Relaxed structures: P63/mmc Pm(0001) on Pnnm RuAs2(101)

10 cells of Pm(0001) on 3 of RuAs2(101), with [1-100] along [10-1]; the film is strained by +1.5% and −2.2% in the plane and +0.7% along its normal. The learned potential PET-MAD placed the film on the substrate, for up to three pairs of terminations. DFT then relaxed up to 6 Å on each side of the interface, with the rest of the substrate held and the rest of the film rigid, and the same atoms of each slab alone.

The interface (As108Pm40Ru54), relaxed in r2SCAN+rVV10:
202
Lattice="0 6.1973 0 -18.5783 0 0 0 0 46.08" pbc="T T F"
As -17.727 1.484 6.621
As -11.534 1.484 6.621
As -5.341 1.484 6.621
As -16.333 4.581 6.613
As -10.14 4.581 6.613
As -3.947 4.581 6.613
Ru -15.55 2.346 7.091
Ru -9.357 2.346 7.091
Ru -3.164 2.346 7.091
Ru -18.508 5.446 7.088
Ru -12.315 5.446 7.088
Ru -6.122 5.446 7.088
As -14.636 0.094 7.2
As -8.443 0.094 7.2
As -2.25 0.094 7.2
As -13.227 3.191 7.201
As -7.034 3.191 7.201
As -0.841 3.191 7.201
As -17.747 0.02 9.181
As -11.555 0.02 9.181
As -5.362 0.02 9.181
As -16.311 3.124 9.183
As -10.118 3.124 9.183
As -3.925 3.124 9.183
Ru -15.47 0.825 9.607
Ru -9.277 0.825 9.607
Ru -3.084 0.825 9.607
Ru -12.396 3.924 9.609
Ru -6.203 3.924 9.609
Ru -0.011 3.924 9.609
As -13.226 1.666 10.012
As -7.033 1.666 10.012
As -0.84 1.666 10.012
As -14.639 4.767 10.013
As -8.446 4.767 10.013
As -2.253 4.767 10.013
As -16.309 1.658 11.759
As -10.116 1.658 11.759
As -3.923 1.658 11.759
As -17.751 4.756 11.759
As -11.559 4.756 11.759
As -5.366 4.756 11.759
Ru -12.386 2.468 12.205
Ru -6.193 2.468 12.205
Ru 0 2.468 12.205
Ru -15.482 5.566 12.205
Ru -9.289 5.566 12.205
Ru -3.096 5.566 12.205
As -13.213 0.179 12.652
As -7.02 0.179 12.652
As -0.827 0.179 12.652
As -14.655 3.278 12.652
As -8.462 3.278 12.652
As -2.269 3.278 12.652
As -16.309 0.213 14.379
As -10.116 0.213 14.379
As -3.923 0.213 14.379
As -17.751 3.312 14.379
As -11.559 3.312 14.379
As -5.366 3.312 14.379
Ru -12.386 1.024 14.825
Ru -6.193 1.024 14.825
Ru 0 1.024 14.825
Ru -15.482 4.122 14.825
Ru -9.289 4.122 14.825
Ru -3.096 4.122 14.825
As -14.655 1.834 15.272
As -8.462 1.834 15.272
As -2.269 1.834 15.272
As -13.213 4.932 15.272
As -7.02 4.932 15.272
As -0.827 4.932 15.272
As -17.751 1.868 16.999
As -11.559 1.868 16.999
As -5.366 1.868 16.999
As -16.309 4.966 16.999
As -10.116 4.966 16.999
As -3.923 4.966 16.999
Ru -15.482 2.678 17.445
Ru -9.289 2.678 17.445
Ru -3.096 2.678 17.445
Ru -12.386 5.777 17.445
Ru -6.193 5.777 17.445
Ru 0 5.777 17.445
As -14.655 0.39 17.892
As -8.462 0.39 17.892
As -2.269 0.39 17.892
As -13.213 3.488 17.892
As -7.02 3.488 17.892
As -0.827 3.488 17.892
As -17.751 0.424 19.619
As -11.559 0.424 19.619
As -5.366 0.424 19.619
As -16.309 3.522 19.619
As -10.116 3.522 19.619
As -3.923 3.522 19.619
Ru -15.482 1.234 20.065
Ru -9.289 1.234 20.065
Ru -3.096 1.234 20.065
Ru -12.386 4.333 20.065
Ru -6.193 4.333 20.065
Ru 0 4.333 20.065
As -13.213 2.044 20.512
As -7.02 2.044 20.512
As -0.827 2.044 20.512
As -14.655 5.143 20.512
As -8.462 5.143 20.512
As -2.269 5.143 20.512
As -16.309 2.078 22.239
As -10.116 2.078 22.239
As -3.923 2.078 22.239
As -17.751 5.177 22.239
As -11.559 5.177 22.239
As -5.366 5.177 22.239
Ru -12.386 2.888 22.685
Ru -6.193 2.888 22.685
Ru 0 2.888 22.685
Ru -15.482 5.987 22.685
Ru -9.289 5.987 22.685
Ru -3.096 5.987 22.685
As -13.213 0.6 23.132
As -7.02 0.6 23.132
As -0.827 0.6 23.132
As -14.655 3.699 23.132
As -8.462 3.699 23.132
As -2.269 3.699 23.132
As -10.105 0.636 24.836
As -3.923 0.626 24.839
As -11.56 3.727 24.837
As -5.378 3.738 24.837
As -16.301 0.645 24.876
As -17.757 3.745 24.875
Ru -6.197 1.445 25.281
Ru -18.562 1.466 25.315
Ru -12.37 1.453 25.29
Ru -9.285 4.541 25.281
Ru -15.494 4.562 25.316
Ru -3.113 4.551 25.291
As -2.263 2.259 25.699
As -13.216 5.359 25.698
As -8.455 2.244 25.768
As -14.643 2.282 25.773
As -7.028 5.346 25.77
As -0.84 5.384 25.77
As -5.376 2.154 27.437
As -10.11 5.247 27.434
As -11.457 2.139 27.486
As -4.026 5.239 27.491
As -17.735 2.217 27.642
As -16.32 5.318 27.631
Ru -3.104 3.035 27.839
Ru -12.377 6.132 27.838
Ru -9.276 2.995 27.923
Ru -6.209 6.1 27.928
Ru -15.413 3.09 27.976
Ru -0.067 6.188 27.973
As -2.39 0.773 28.281
As -13.092 3.871 28.285
As -0.92 3.887 28.348
As -14.561 0.786 28.353
As -8.508 0.635 28.482
As -6.979 3.736 28.484
Pm -4.856 2.044 30.244
Pm -10.599 5.135 30.241
Pm -12.514 1.89 30.33
Pm -2.936 4.991 30.335
Pm -16.308 1.742 30.426
Pm -17.719 4.829 30.403
Pm -1.226 1.916 30.607
Pm -14.227 5.021 30.623
Pm -8.603 2.336 30.759
Pm -6.841 5.437 30.759
Pm -17.96 0.728 33.545
Pm -3.146 0.78 33.485
Pm -10.545 0.878 33.479
Pm -16.05 3.834 33.547
Pm -12.283 3.879 33.48
Pm -4.883 3.976 33.476
Pm -14.259 0.783 33.569
Pm -6.766 1.057 33.643
Pm -1.166 3.871 33.562
Pm -8.651 4.156 33.643
Pm -16.078 0.59 36.517
Pm -12.362 0.59 36.517
Pm -8.646 0.59 36.517
Pm -4.931 0.59 36.517
Pm -1.215 0.59 36.517
Pm -17.936 3.689 36.517
Pm -14.22 3.689 36.517
Pm -10.504 3.689 36.517
Pm -6.789 3.689 36.517
Pm -3.073 3.689 36.517
Pm -17.933 1.615 39.329
Pm -14.218 1.615 39.329
Pm -10.502 1.615 39.329
Pm -6.786 1.615 39.329
Pm -3.071 1.615 39.329
Pm -16.076 4.713 39.329
Pm -12.36 4.713 39.329
Pm -8.644 4.713 39.329
Pm -4.929 4.713 39.329
Pm -1.213 4.713 39.329

The strained slab of P63/mmc Pm(0001) alone (Pm40), relaxed in r2SCAN+rVV10:
40
Lattice="0 6.1973 0 -18.5783 0 0 0 0 22.4" pbc="T T F"
Pm -17.87 5.591 7.013
Pm -14.181 5.587 6.982
Pm -10.434 5.589 6.997
Pm -6.738 5.583 7.012
Pm -3.032 5.582 7.006
Pm -16.033 2.486 7.081
Pm -12.307 2.473 7.09
Pm -8.591 2.487 7.065
Pm -4.869 2.475 7.061
Pm -1.157 2.452 7.069
Pm -17.881 1.462 9.838
Pm -14.171 1.482 9.841
Pm -10.444 1.472 9.839
Pm -6.731 1.475 9.821
Pm -3.021 1.48 9.835
Pm -16.026 4.565 9.818
Pm -12.31 4.58 9.802
Pm -8.604 4.569 9.817
Pm -4.882 4.571 9.817
Pm -1.168 4.572 9.807
Pm -16.035 0.587 12.86
Pm -12.32 0.587 12.86
Pm -8.604 0.587 12.86
Pm -4.888 0.587 12.86
Pm -1.173 0.587 12.86
Pm -17.893 3.685 12.86
Pm -14.178 3.685 12.86
Pm -10.462 3.685 12.86
Pm -6.746 3.685 12.86
Pm -3.031 3.685 12.86
Pm -17.891 1.611 15.673
Pm -14.175 1.611 15.673
Pm -10.46 1.611 15.673
Pm -6.744 1.611 15.673
Pm -3.028 1.611 15.673
Pm -16.033 4.71 15.673
Pm -12.317 4.71 15.673
Pm -8.602 4.71 15.673
Pm -4.886 4.71 15.673
Pm -1.17 4.71 15.673
